Relaxed structures from a DFT study of the N vacancy at the threading mixed (a+c) dislocation in GaN (P63mc)

They can include metastable forms and reference structures, such as a clean host or a free molecule. Learned potentials proposed many of the starting structures, and made any amorphous part.

The defect in the dipole's cell (Ga336N335, charge +3), relaxed in r2SCAN:
671
Lattice="19.2073 -19.3712 2.4399 18.9034 19.3712 -3.2153 0 0 10.3674" pbc="T T T"
N 21.718 9.214 -1.775
N 16.978 11.979 -1.828
N 23.348 11.997 -1.794
N 20.187 11.98 -1.742
N 15.521 14.82 -1.746
N 18.758 14.76 -1.63
N 21.94 14.763 -1.626
Ga 28.031 7.468 -1.526
Ga 13.697 10.118 -1.495
Ga 15.302 7.266 -1.358
Ga 26.451 10.175 -1.384
N 20.638 17.537 -1.417
N 17.46 17.564 -1.416
Ga 15.382 12.919 -1.253
Ga 26.608 4.727 -1.15
Ga 24.91 7.434 -1.215
Ga 16.914 10.097 -1.244
Ga 23.307 10.163 -1.182
Ga 24.948 12.923 -1.188
Ga 18.553 7.341 -1.131
Ga 21.758 7.39 -1.088
Ga 20.129 10.128 -1.137
Ga 18.605 12.889 -1.098
Ga 21.794 12.908 -1.08
Ga 23.498 4.659 -0.953
Ga 17.207 15.693 -0.957
Ga 20.327 4.614 -0.916
Ga 20.392 15.673 -0.918
Ga 28.575 2.084 -0.814
Ga 25.431 1.935 -0.72
Ga 19.102 18.453 -0.695
Ga 35.338 0.965 -0.625
Ga 32.199 1.193 -0.619
Ga 19.128 1.825 -0.628
Ga 22.28 1.878 -0.646
Ga 27.309 -0.791 -0.418
N 32.551 4.762 -0.406
Ga 24.178 -0.864 -0.34
N 7.078 4.649 -0.268
Ga 12.847 0.538 -0.125
Ga 34.154 3.759 -0.127
N 10.354 4.579 -0.095
Ga 9.882 0.844 0.036
Ga 6.733 0.917 0.046
N 8.862 7.406 -0.038
Ga 26.162 -3.588 0.051
Ga 3.571 0.924 0.059
N 10.528 10.219 0.149
Ga 29.526 -3.672 0.236
N 29.544 4.809 0.247
N 31.399 -4.457 0.291
Ga 16.786 -3.8 0.308
Ga 5.441 3.699 0.272
Ga 8.652 3.664 0.343
N 12.119 7.323 0.25
Ga 28.016 -6.413 0.424
N 13.723 4.402 0.42
N 27.974 7.481 0.411
Ga 7.206 6.47 0.47
N 13.735 10.153 0.473
Ga 11.927 3.568 0.57
N 15.333 7.269 0.614
N 26.405 10.192 0.559
N 12.203 -4.768 0.714
Ga 31.178 4.103 0.703
Ga 10.425 6.406 0.664
N 24.889 7.424 0.73
N 16.927 10.109 0.72
N 15.396 12.945 0.711
Ga 15.396 -6.587 0.82
N 26.588 4.699 0.79
N 18.568 7.325 0.831
N 20.121 10.133 0.819
N 23.281 10.171 0.767
N 24.899 12.954 0.76
Ga 31.305 -6.377 0.864
N 17.126 4.499 0.931
Ga 29.6 6.63 0.861
N 21.758 7.377 0.864
Ga 12.085 9.186 0.914
N 18.588 12.911 0.86
N 21.759 12.931 0.873
N 33.478 -1.687 1.023
N 20.356 4.581 1.042
N 23.512 4.631 0.996
Ga 13.676 6.275 1.042
Ga 28.018 9.29 1.043
N 17.169 15.719 1
N 20.343 15.706 1.036
N 28.643 2.022 1.122
N 7.555 -7.38 1.225
Ga 13.845 -4.06 1.175
N 25.475 1.895 1.233
Ga 15.3 9.144 1.225
Ga 13.75 11.992 1.153
Ga 12.277 -6.578 1.32
N 9.229 -4.66 1.258
Ga 33.192 -3.557 1.341
N 30.271 -0.544 1.327
N 35.343 1.018 1.335
N 32.226 1.304 1.309
N 19.161 1.78 1.33
N 22.32 1.84 1.31
Ga 26.497 6.548 1.293
Ga 24.882 9.259 1.33
N 19.049 18.491 1.257
N 16.007 1.637 1.351
Ga 28.18 3.853 1.38
Ga 16.96 6.387 1.416
Ga 18.528 9.186 1.421
Ga 16.972 11.955 1.391
Ga 23.352 11.996 1.441
Ga 10.693 -9.23 1.483
N 6.168 -4.602 1.494
N 27.311 -0.807 1.509
Ga 20.192 6.449 1.549
Ga 23.367 6.49 1.507
Ga 21.726 9.227 1.456
Ga 20.181 11.97 1.485
Ga 15.541 14.764 1.469
N 11.201 -1.98 1.558
N 24.215 -0.909 1.61
Ga 15.594 3.507 1.586
Ga 18.748 14.735 1.592
Ga 21.926 14.748 1.604
N 8.061 -1.842 1.683
N 14.759 -1.364 1.698
N 17.895 -1.058 1.716
N 21.067 -0.961 1.652
Ga 18.802 3.65 1.742
Ga 25.119 3.757 1.656
Ga 9.168 -6.496 1.769
Ga 10.832 -3.818 1.841
N 4.902 -1.826 1.765
Ga 35.155 -0.862 1.762
Ga 32.086 -0.612 1.846
N 12.83 0.573 1.804
Ga 21.985 3.707 1.757
N 34.129 3.843 1.806
Ga 17.453 17.532 1.808
Ga 20.619 17.515 1.811
N 23.02 -3.703 1.941
Ga 27.125 1.077 1.933
N 19.868 -3.749 2.013
N 26.209 -3.649 1.991
N 3.593 0.948 2.013
N 6.757 0.948 2
N 9.897 0.89 1.987
Ga 23.943 0.972 2.022
Ga 30.356 1.494 1.978
N 23.065 -14.72 2.13
Ga 7.774 -3.701 2.131
N 29.395 -3.493 2.098
Ga 17.659 0.829 2.099
Ga 20.788 0.916 2.068
Ga 33.838 1.995 2.129
N 19.889 -14.726 2.19
N 21.623 -6.486 2.188
N 24.819 -6.446 2.183
N 16.768 -3.884 2.244
Ga 28.956 -1.622 2.181
Ga 14.65 0.576 2.248
N 5.468 3.728 2.23
N 21.625 -11.98 2.271
N 24.828 -11.959 2.265
N 23.27 -9.219 2.268
N 26.492 -9.178 2.348
Ga 4.647 -3.685 2.26
Ga 25.835 -1.757 2.34
N 8.684 3.707 2.306
N 16.758 -14.68 2.37
N 18.463 -11.98 2.422
N 20.09 -9.251 2.355
N 18.473 -6.542 2.363
N 28.061 -6.364 2.384
Ga 19.536 -1.883 2.431
Ga 22.685 -1.829 2.371
Ga 12.876 -1.399 2.402
Ga 9.708 -0.998 2.385
N 7.233 6.499 2.43
Ga 19.612 -18.45 2.533
Ga 16.381 -2.038 2.526
Ga 3.36 -0.918 2.498
Ga 6.528 -0.925 2.455
N 11.962 3.604 2.53
N 31.057 3.745 2.513
N 16.934 -9.263 2.606
N 10.461 6.438 2.631
Ga 21.472 -15.682 2.728
N 15.328 -11.945 2.732
Ga 21.473 -4.622 2.684
Ga 24.637 -4.574 2.668
Ga 11.563 1.7 2.721
Ga 8.385 1.821 2.733
Ga 2.048 1.85 2.74
Ga 5.215 1.855 2.719
Ga 18.33 -15.681 2.833
Ga 23.229 -7.369 2.849
N 15.34 -6.563 2.758
N 31.375 -6.332 2.823
Ga 18.379 -4.687 2.849
Ga 27.904 -4.45 2.792
Ga 32.673 4.688 2.84
N 29.543 6.553 2.795
Ga 20.057 -12.922 2.938
Ga 23.219 -12.906 2.859
Ga 21.691 -10.155 2.939
Ga 24.87 -10.122 2.926
Ga 20.081 -7.414 2.945
Ga 26.432 -7.315 2.931
N 12.113 9.204 2.885
N 13.786 -9.241 2.993
N 13.728 -3.777 2.993
Ga 7.098 4.617 2.954
N 13.73 6.298 3.019
N 27.97 9.254 2.982
Ga 18.546 -10.17 3.108
Ga 28.081 -10.116 3.069
Ga 10.357 4.529 3.117
N 13.72 12.07 3.12
Ga 16.93 -12.897 3.162
N 12.201 -11.895 3.177
Ga 16.964 -7.443 3.223
Ga 29.676 -7.286 3.216
N 26.447 6.496 3.236
Ga 8.848 7.379 3.177
N 15.312 9.166 3.194
N 12.216 -6.525 3.26
Ga 15.314 -4.723 3.318
N 33.177 -3.57 3.292
N 28.094 3.748 3.32
N 24.855 9.238 3.276
Ga 15.41 -10.144 3.43
N 10.637 -9.203 3.423
N 16.979 6.376 3.381
N 18.533 9.189 3.381
N 21.717 9.216 3.408
Ga 10.487 10.189 3.359
N 16.97 11.983 3.357
N 20.184 11.981 3.441
N 23.347 11.998 3.39
N 15.505 14.819 3.433
N 15.532 3.52 3.525
Ga 29.681 4.769 3.468
N 20.181 6.426 3.505
N 23.337 6.456 3.457
Ga 12.077 7.286 3.459
Ga 13.826 -12.8 3.569
Ga 31.576 -4.569 3.58
N 25.06 3.702 3.601
N 18.754 14.759 3.551
N 21.938 14.763 3.557
Ga 13.839 -7.442 3.655
N 9.107 -6.458 3.711
N 35.112 -0.831 3.711
N 18.763 3.621 3.699
N 21.941 3.662 3.71
Ga 13.75 4.407 3.652
Ga 28.034 7.468 3.653
Ga 13.687 10.138 3.676
Ga 12.266 -10.099 3.85
N 10.737 -3.734 3.776
N 32.086 -0.609 3.773
Ga 15.298 7.273 3.823
Ga 26.451 10.175 3.799
N 20.638 17.536 3.766
N 17.462 17.562 3.765
N 27.069 1.034 3.895
N 30.282 1.325 3.928
Ga 16.91 10.101 3.938
Ga 15.371 12.925 3.926
Ga 12.35 -4.723 3.96
N 17.615 0.788 4.048
N 20.743 0.865 4.021
N 23.894 0.916 3.978
Ga 26.61 4.735 4.029
Ga 24.909 7.436 3.968
Ga 20.127 10.129 4.046
Ga 23.306 10.164 4.001
Ga 24.947 12.923 3.995
Ga 10.711 -7.408 4.113
N 7.705 -3.652 4.076
N 28.866 -1.639 4.099
N 33.81 2.067 4.089
Ga 17.077 4.548 4.144
Ga 18.551 7.342 4.053
Ga 21.756 7.393 4.095
Ga 18.601 12.89 4.084
Ga 21.792 12.908 4.104
N 4.589 -3.645 4.21
Ga 33.486 -1.735 4.25
N 14.613 0.548 4.18
Ga 23.495 4.665 4.229
Ga 17.203 15.693 4.217
N 22.648 -1.881 4.325
N 25.799 -1.812 4.299
N 12.823 -1.325 4.338
N 9.648 -0.945 4.344
Ga 20.326 4.615 4.267
Ga 20.39 15.673 4.264
N 19.494 -1.938 4.385
N 6.466 -0.877 4.41
Ga 28.599 2.11 4.356
N 19.626 -18.422 4.488
Ga 7.581 -7.376 4.467
Ga 9.258 -4.685 4.502
N 16.384 -2.116 4.476
N 3.302 -0.877 4.452
Ga 30.31 -0.55 4.545
Ga 32.175 1.233 4.549
Ga 22.28 1.881 4.537
Ga 25.43 1.955 4.452
Ga 19.101 18.45 4.488
N 21.444 -4.659 4.637
N 24.655 -4.594 4.632
Ga 35.335 0.963 4.556
Ga 15.98 1.71 4.574
Ga 19.127 1.826 4.555
N 21.49 -15.657 4.681
Ga 6.164 -4.616 4.73
Ga 27.291 -0.718 4.736
N 11.5 1.789 4.678
N 1.992 1.889 4.693
N 5.166 1.897 4.673
N 8.344 1.872 4.689
N 18.334 -15.649 4.783
N 23.234 -12.882 4.814
N 23.231 -7.372 4.806
N 18.312 -4.742 4.794
N 27.997 -4.415 4.826
Ga 11.148 -2.069 4.792
Ga 24.178 -0.858 4.835
N 32.598 4.816 4.77
N 20.053 -12.903 4.887
N 21.688 -10.145 4.89
N 24.892 -10.101 4.884
N 20.049 -7.429 4.893
N 26.476 -7.292 4.895
Ga 8.03 -1.877 4.91
Ga 14.729 -1.285 4.936
Ga 17.869 -0.995 4.938
Ga 21.033 -0.916 4.878
N 7.079 4.649 4.916
N 28.113 -10.098 5.035
Ga 4.877 -1.848 4.994
N 16.903 -12.873 5.104
N 18.517 -10.167 5.053
Ga 29.565 -3.208 5.144
Ga 12.847 0.537 5.058
Ga 34.167 3.772 5.053
N 10.354 4.578 5.088
N 8.864 7.406 5.145
Ga 18.094 -17.509 5.246
N 16.902 -7.473 5.165
N 29.72 -7.269 5.186
Ga 19.851 -3.707 5.244
Ga 22.994 -3.661 5.158
Ga 26.209 -3.582 5.166
Ga 9.881 0.844 5.219
Ga 3.57 0.923 5.242
Ga 6.733 0.916 5.229
N 15.201 -4.813 5.255
N 10.53 10.227 5.335
Ga 19.95 -14.756 5.424
Ga 23.105 -14.747 5.359
N 15.357 -10.163 5.37
Ga 21.619 -6.458 5.418
Ga 24.801 -6.414 5.405
N 29.526 4.838 5.413
N 12.118 7.322 5.433
N 13.758 -12.848 5.506
Ga 21.658 -11.989 5.504
Ga 24.838 -11.97 5.489
Ga 23.274 -9.209 5.496
N 31.245 -4.345 5.482
Ga 16.788 -3.798 5.49
Ga 5.442 3.698 5.455
Ga 8.652 3.663 5.527
Ga 16.852 -14.715 5.614
Ga 20.116 -9.24 5.591
Ga 26.481 -9.175 5.557
N 13.767 -7.478 5.595
Ga 18.493 -6.51 5.603
Ga 28.053 -6.313 5.55
N 13.722 4.401 5.602
N 27.968 7.491 5.594
N 13.739 10.139 5.648
Ga 18.522 -11.991 5.661
Ga 7.207 6.468 5.654
N 26.403 10.195 5.743
N 12.204 -10.133 5.789
Ga 16.984 -9.267 5.846
Ga 11.927 3.567 5.753
Ga 31.192 4.231 5.82
Ga 10.426 6.404 5.848
N 15.334 7.265 5.796
N 12.204 -4.767 5.897
N 24.888 7.425 5.913
N 16.927 10.107 5.903
N 15.402 12.947 5.899
N 24.899 12.955 5.943
Ga 15.4 -11.971 5.97
Ga 15.398 -6.585 6.003
Ga 31.274 -6.309 5.998
N 26.586 4.701 5.972
Ga 29.592 6.653 6.041
N 18.568 7.324 6.015
N 21.757 7.378 6.048
N 20.121 10.133 6.002
N 23.281 10.171 5.951
N 18.591 12.912 6.043
N 10.645 -7.431 6.052
N 17.126 4.497 6.114
Ga 12.086 9.181 6.096
N 21.761 12.931 6.056
Ga 13.845 -9.264 6.237
N 33.496 -1.682 6.203
N 20.356 4.58 6.226
N 23.511 4.633 6.179
Ga 13.676 6.272 6.225
Ga 28.015 9.298 6.227
N 17.201 15.725 6.177
N 20.353 15.708 6.218
N 30.373 -1.464 6.317
N 28.703 2.015 6.32
Ga 13.78 11.949 6.336
Ga 12.273 -11.921 6.419
N 7.554 -7.38 6.408
N 9.229 -4.659 6.442
Ga 13.845 -4.058 6.357
N 25.479 1.907 6.412
Ga 15.306 9.133 6.409
N 19.052 18.492 6.441
Ga 12.278 -6.577 6.504
Ga 33.178 -3.543 6.494
N 35.331 1.001 6.514
N 32.111 1.175 6.505
N 16.007 1.637 6.534
N 19.162 1.78 6.513
N 22.323 1.84 6.494
Ga 28.184 3.865 6.55
Ga 26.496 6.552 6.477
Ga 24.882 9.26 6.514
Ga 16.961 6.384 6.6
Ga 18.53 9.185 6.605
Ga 21.726 9.226 6.64
Ga 16.981 11.951 6.576
Ga 23.353 11.996 6.625
Ga 10.693 -9.228 6.665
N 6.168 -4.601 6.677
N 11.202 -1.98 6.742
N 27.3 -0.757 6.697
Ga 20.192 6.448 6.733
Ga 23.366 6.492 6.692
Ga 20.184 11.969 6.669
Ga 15.604 14.769 6.659
N 21.069 -0.959 6.835
N 24.22 -0.908 6.792
Ga 15.596 3.506 6.771
Ga 25.116 3.766 6.842
Ga 18.766 14.735 6.778
Ga 21.932 14.748 6.788
N 4.901 -1.826 6.948
N 8.061 -1.842 6.866
N 14.76 -1.364 6.882
N 17.896 -1.057 6.899
Ga 35.151 -0.876 6.946
Ga 18.803 3.65 6.925
Ga 21.985 3.708 6.941
Ga 9.168 -6.496 6.952
Ga 10.832 -3.817 7.025
Ga 32.011 -0.732 7.033
N 12.83 0.573 6.987
N 34.103 3.794 6.987
Ga 17.458 17.536 6.994
Ga 20.622 17.516 6.995
N 23.018 -3.696 7.118
Ga 27.127 1.141 7.13
N 18.033 -17.467 7.2
N 19.87 -3.746 7.195
N 26.221 -3.637 7.152
N 3.59 0.948 7.197
N 6.756 0.947 7.183
N 9.897 0.89 7.17
Ga 23.947 0.977 7.206
N 23.066 -14.721 7.313
Ga 7.774 -3.701 7.314
Ga 17.66 0.829 7.283
Ga 20.79 0.918 7.252
Ga 30.472 1.917 7.29
Ga 33.806 1.932 7.293
N 19.893 -14.724 7.374
N 24.828 -11.961 7.447
N 21.627 -6.482 7.371
N 24.827 -6.438 7.37
N 16.77 -3.882 7.427
Ga 4.647 -3.685 7.443
Ga 28.912 -1.36 7.442
Ga 14.65 0.576 7.431
N 5.466 3.726 7.413
N 21.628 -11.978 7.455
N 20.094 -9.248 7.538
N 23.274 -9.217 7.451
N 26.495 -9.192 7.522
N 18.477 -6.537 7.546
N 28.081 -6.37 7.527
Ga 25.824 -1.738 7.532
N 8.684 3.706 7.489
N 16.773 -14.669 7.559
N 18.471 -11.974 7.606
Ga 19.537 -1.881 7.615
Ga 22.683 -1.822 7.556
Ga 12.877 -1.4 7.586
Ga 9.708 -0.999 7.568
Ga 6.528 -0.925 7.638
N 31.041 3.777 7.632
N 7.231 6.495 7.613
Ga 19.61 -18.452 7.716
Ga 16.382 -2.037 7.709
Ga 3.359 -0.919 7.682
N 11.962 3.602 7.714
N 16.942 -9.254 7.788
N 10.462 6.434 7.814
Ga 21.474 -15.683 7.911
N 15.346 -11.925 7.912
N 15.342 -6.56 7.942
Ga 21.468 -4.62 7.869
Ga 24.592 -4.571 7.854
Ga 11.563 1.699 7.904
Ga 2.044 1.848 7.923
Ga 8.385 1.82 7.916
Ga 5.213 1.854 7.902
Ga 18.335 -15.681 8.017
Ga 23.219 -12.907 8.043
Ga 23.227 -7.371 8.034
N 31.39 -6.328 7.98
Ga 18.38 -4.684 8.033
Ga 32.688 4.667 8.037
N 29.541 6.547 7.978
Ga 20.06 -12.921 8.122
Ga 21.693 -10.154 8.123
Ga 24.867 -10.13 8.109
Ga 20.083 -7.412 8.129
Ga 26.417 -7.361 8.105
Ga 27.559 -4.65 8.084
Ga 7.097 4.614 8.138
N 12.119 9.195 8.067
N 13.79 -9.236 8.177
N 13.728 -3.776 8.176
N 13.733 6.294 8.203
N 27.97 9.252 8.166
Ga 16.938 -12.891 8.347
Ga 18.55 -10.166 8.292
Ga 28.087 -10.12 8.254
Ga 10.357 4.526 8.301
N 13.74 12.037 8.302
N 12.206 -11.887 8.363
Ga 16.968 -7.438 8.407
Ga 29.702 -7.286 8.412
N 12.216 -6.522 8.443
N 26.448 6.49 8.42
Ga 8.847 7.371 8.362
N 15.32 9.156 8.378
Ga 15.315 -4.721 8.501
N 33.251 -3.555 8.454
N 28.094 3.736 8.496
N 24.856 9.236 8.46
Ga 10.49 10.166 8.547
Ga 15.419 -10.13 8.613
N 10.637 -9.199 8.606
N 16.982 6.372 8.565
N 23.338 6.452 8.641
Ga 12.079 7.279 8.644
N 18.536 9.187 8.565
N 15.534 3.518 8.71
Ga 29.659 4.784 8.687
N 20.183 6.425 8.689
Ga 13.849 -12.761 8.754
Ga 13.84 -7.438 8.839
N 25.064 3.689 8.788
Ga 13.752 4.404 8.837
N 9.107 -6.456 8.895
Ga 31.86 -4.723 8.877
N 35.112 -0.833 8.899
N 18.764 3.619 8.883
N 21.942 3.659 8.893
Ga 12.267 -10.089 9.033
N 10.737 -3.734 8.96
N 32.051 -0.647 8.96
Ga 12.351 -4.721 9.144
N 27.071 0.988 9.08
N 30.271 1.316 9.093
N 17.615 0.787 9.232
N 20.743 0.863 9.205
N 23.893 0.907 9.16
N 33.809 2.047 9.242
Ga 10.711 -7.405 9.297
N 7.706 -3.651 9.26
N 28.933 -1.807 9.281
Ga 17.079 4.546 9.329
N 4.592 -3.644 9.393
Ga 33.489 -1.737 9.436
N 14.613 0.548 9.364
N 22.648 -1.886 9.509
N 25.795 -1.838 9.474
N 12.823 -1.325 9.521
N 9.648 -0.944 9.528
N 19.494 -1.94 9.569
N 3.303 -0.876 9.636
N 6.467 -0.876 9.594
N 19.619 -18.424 9.672
Ga 7.58 -7.374 9.651
Ga 9.259 -4.684 9.686
N 16.383 -2.117 9.66
N 21.437 -4.663 9.82
N 24.639 -4.607 9.81
Ga 30.297 -0.576 9.793
Ga 15.981 1.709 9.758
N 21.485 -15.659 9.865
Ga 6.165 -4.615 9.914
N 27.9 -4.551 9.946
N 11.5 1.789 9.862
N 1.993 1.889 9.877
N 5.167 1.897 9.857
N 8.345 1.873 9.873
N 18.325 -15.656 9.967
N 23.229 -12.887 9.997
N 23.223 -7.381 9.988
N 18.309 -4.745 9.978
Ga 11.148 -2.068 9.976
N 20.047 -12.907 10.071
N 21.683 -10.15 10.073
N 24.883 -10.114 10.066
N 20.044 -7.434 10.077
N 26.455 -7.334 10.068
Ga 8.031 -1.877 10.093
Ga 14.728 -1.285 10.12
Ga 17.869 -0.996 10.123
Ga 21.032 -0.919 10.064
N 18.511 -10.174 10.238
N 28.111 -10.106 10.219
Ga 4.878 -1.848 10.178
N 16.891 -12.891 10.29
N 16.899 -7.478 10.349
Ga 18.084 -17.516 10.429
N 29.725 -7.283 10.377
N 15.199 -4.815 10.439
Ga 19.846 -3.709 10.43
Ga 22.981 -3.666 10.355
Ga 23.101 -14.751 10.543
Ga 19.943 -14.761 10.609
N 15.352 -10.173 10.555
Ga 21.613 -6.463 10.604
Ga 24.789 -6.429 10.596
N 13.749 -12.873 10.694
Ga 21.653 -11.993 10.688
Ga 24.833 -11.979 10.675
Ga 23.269 -9.216 10.682
Ga 16.834 -14.738 10.794
Ga 18.513 -12.001 10.845
Ga 20.111 -9.245 10.775
Ga 26.468 -9.202 10.755
N 13.765 -7.481 10.778
Ga 18.489 -6.513 10.788
N 12.203 -10.138 10.972
Ga 16.98 -9.273 11.032
Ga 15.395 -11.981 11.16
N 10.645 -7.433 11.236
Ga 13.843 -9.266 11.422
Ga 12.272 -11.924 11.607
N 18.034 -17.468 12.382
